Relaxed crystal structures

Hf3Ni3Sb4 (I-43d), relaxed in r2SCAN:
{"group": "I-43d", "cell": {"a": 9.045}, "sites": [["Hf", "12a", 0.375, 0, 0.25], ["Ni", "12b", 0.875, 0, 0.25], ["Sb", "16c", 0.0817, 0.0817, 0.0817]]}

K2NiSb2 (Cmmm), relaxed in r2SCAN:
{"group": "Cmmm", "cell": {"a": 8.831, "b": 10.231, "c": 3.349}, "sites": [["K", "4i", 0, 0.299, 0], ["Ni", "2a", 0, 0, 0], ["Sb", "4h", 0.2129, 0, 0.5]]}

Cs2NiSb2 (Cmcm), relaxed in r2SCAN:
{"group": "Cmcm", "cell": {"a": 7.799, "b": 14.667, "c": 6.644}, "sites": [["Cs", "4c", 0, 0.8002, 0.25], ["Cs", "4c", 0, 0.3896, 0.25], ["Ni", "4a", 0, 0, 0], ["Sb", "8g", 0.1786, 0.0893, 0.25]]}

Cs2NiSbP (P21/m), relaxed in r2SCAN:
{"group": "P2_1/m", "cell": {"a": 7.422, "b": 6.338, "c": 7.94, "beta": 114.3}, "sites": [["Cs", "2e", 0.8383, 0.25, 0.5811], ["Cs", "2e", 0.4246, 0.25, 0.8096], ["Ni", "2a", 0, 0, 0], ["Sb", "2e", 0.2663, 0.25, 0.2106], ["P", "2e", 0.9053, 0.25, 0.1423]]}

Cs2NiSbAs (Ama2), relaxed in r2SCAN:
{"group": "Ama2", "cell": {"a": 6.388, "b": 14.462, "c": 7.63}, "sites": [["Cs", "4b", 0.25, 0.7942, 0], ["Cs", "4b", 0.25, 0.3944, 0.0151], ["Ni", "4a", 0, 0, -0.0501], ["Sb", "4b", 0.25, 0.084, 0.1584], ["As", "4b", 0.25, 0.0911, 0.8149]]}

Cs2NiSbAs (P21/m), relaxed in r2SCAN:
{"group": "P2_1/m", "cell": {"a": 7.544, "b": 6.427, "c": 8.075, "beta": 115.9}, "sites": [["Cs", "2e", 0.8284, 0.25, 0.5903], ["Cs", "2e", 0.4162, 0.25, 0.7976], ["Ni", "2a", 0, 0, 0], ["Sb", "2e", 0.2704, 0.25, 0.198], ["As", "2e", 0.9092, 0.25, 0.1595]]}

Cs2NiSbAs (Amm2), relaxed in r2SCAN:
{"group": "Amm2", "cell": {"a": 6.436, "b": 7.538, "c": 14.573}, "sites": [["Cs", "2a", 0, 0, 0.797], ["Cs", "2a", 0, 0, 0.3824], ["Cs", "2b", 0.5, 0, 0.2032], ["Cs", "2b", 0.5, 0, 0.5874], ["Ni", "4c", 0.2633, 0, -0.0064], ["Sb", "4d", 0, 0.1841, 0.0834], ["As", "4e", 0.5, 0.16, 0.9046]]}
